Relaxed structures: Mo4CrSi3

Biaxial strain was applied to Mo4CrSi3 in the (100) plane. Positive strain is tensile. Indices refer to the conventional cell of the ordered crystal (I4/mcm). The atoms and the rest of the lattice relaxed, so that the only stress is the imposed one.

Mo4CrSi3 (I4/mcm), relaxed in PBEsol (VASP):
{"group": "I4/mcm", "cell": {"a": 9.543, "c": 4.752}, "sites": [["Cr", "4b", 0, 0.5, 0.25], ["Mo", "16k", 0.0796, 0.2257, 0], ["Si", "4a", 0, 0, 0.25], ["Si", "8h", 0.1598, 0.3402, 0.5]]}

Mo4CrSi3 (I4/mcm), -1% biaxial strain in the (100) plane, relaxed in r2SCAN (VASP):
{"group": "Ibam", "cell": {"a": 9.482, "b": 9.655, "c": 4.725}, "sites": [["Cr", "4b", 0, 0.5, 0.25], ["Mo", "8j", 0.0801, 0.2251, 0], ["Mo", "8j", 0.2258, 0.0801, 0.5], ["Si", "4a", 0, 0, 0.25], ["Si", "8j", 0.1593, 0.3408, 0.5]]}

Mo4CrSi3 (I4/mcm), -1% biaxial strain in the (100) plane, relaxed in PBEsol (VASP):
{"group": "Ibam", "cell": {"a": 9.447, "b": 9.619, "c": 4.705}, "sites": [["Cr", "4b", 0, 0.5, 0.25], ["Mo", "8j", 0.0797, 0.2253, 0], ["Mo", "8j", 0.2261, 0.0798, 0.5], ["Si", "4a", 0, 0, 0.25], ["Si", "8j", 0.1599, 0.3402, 0.5]]}

Mo4CrSi3 (I4/mcm), -0.5% biaxial strain in the (100) plane, relaxed in r2SCAN (VASP):
{"group": "Ibam", "cell": {"a": 9.53, "b": 9.616, "c": 4.749}, "sites": [["Cr", "4b", 0, 0.5, 0.25], ["Mo", "8j", 0.0801, 0.2253, 0], ["Mo", "8j", 0.2256, 0.0801, 0.5], ["Si", "4a", 0, 0, 0.25], ["Si", "8j", 0.1593, 0.3408, 0.5]]}

Mo4CrSi3 (I4/mcm), -0.5% biaxial strain in the (100) plane, relaxed in PBEsol (VASP):
{"group": "Ibam", "cell": {"a": 9.495, "b": 9.58, "c": 4.729}, "sites": [["Cr", "4b", 0, 0.5, 0.25], ["Mo", "8j", 0.0796, 0.2255, 0], ["Mo", "8j", 0.2259, 0.0797, 0.5], ["Si", "4a", 0, 0, 0.25], ["Si", "8j", 0.1599, 0.3402, 0.5]]}

Mo4CrSi3 (I4/mcm), +0.5% biaxial strain in the (100) plane, relaxed in r2SCAN (VASP):
{"group": "Ibam", "cell": {"a": 9.542, "b": 9.626, "c": 4.796}, "sites": [["Cr", "4b", 0, 0.5, 0.25], ["Mo", "8j", 0.08, 0.2253, 0.5], ["Mo", "8j", 0.2256, 0.08, 0], ["Si", "4a", 0, 0, 0.25], ["Si", "8j", 0.1592, 0.3409, 0]]}

Mo4CrSi3 (I4/mcm), +0.5% biaxial strain in the (100) plane, relaxed in PBEsol (VASP):
{"group": "Ibam", "cell": {"a": 9.507, "b": 9.59, "c": 4.776}, "sites": [["Cr", "4b", 0, 0.5, 0.25], ["Mo", "8j", 0.0796, 0.2256, 0.5], ["Mo", "8j", 0.2259, 0.0796, 0], ["Si", "4a", 0, 0, 0.25], ["Si", "8j", 0.1598, 0.3403, 0]]}

Mo4CrSi3 (I4/mcm), +1% biaxial strain in the (100) plane, relaxed in r2SCAN (VASP):
{"group": "Ibam", "cell": {"a": 9.507, "b": 9.674, "c": 4.82}, "sites": [["Cr", "4b", 0, 0.5, 0.25], ["Mo", "8j", 0.0799, 0.2252, 0.5], ["Mo", "8j", 0.2258, 0.08, 0], ["Si", "4a", 0, 0, 0.25], ["Si", "8j", 0.1591, 0.341, 0]]}

Mo4CrSi3 (I4/mcm), +1% biaxial strain in the (100) plane, relaxed in PBEsol (VASP):
{"group": "Ibam", "cell": {"a": 9.472, "b": 9.638, "c": 4.8}, "sites": [["Cr", "4b", 0, 0.5, 0.25], ["Mo", "8j", 0.0795, 0.2254, 0.5], ["Mo", "8j", 0.2261, 0.0796, 0], ["Si", "4a", 0, 0, 0.25], ["Si", "8j", 0.1598, 0.3404, 0]]}

Mo4CrSi3 (I4/mcm), +1% biaxial strain in the (100) plane, other dimensions held, relaxed in r2SCAN (VASP):
{"group": "Ibam", "cell": {"a": 9.578, "b": 9.674, "c": 4.82}, "sites": [["Cr", "4b", 0, 0.5, 0.25], ["Mo", "8j", 0.08, 0.2254, 0.5], ["Mo", "8j", 0.2257, 0.08, 0], ["Si", "4a", 0, 0, 0.25], ["Si", "8j", 0.1591, 0.3409, 0]]}

Mo4CrSi3 (I4/mcm), +1% biaxial strain in the (100) plane, other dimensions held, relaxed in PBEsol (VASP):
{"group": "Ibam", "cell": {"a": 9.543, "b": 9.638, "c": 4.8}, "sites": [["Cr", "4b", 0, 0.5, 0.25], ["Mo", "8j", 0.0795, 0.2257, 0.5], ["Mo", "8j", 0.226, 0.0796, 0], ["Si", "4a", 0, 0, 0.25], ["Si", "8j", 0.1598, 0.3403, 0]]}
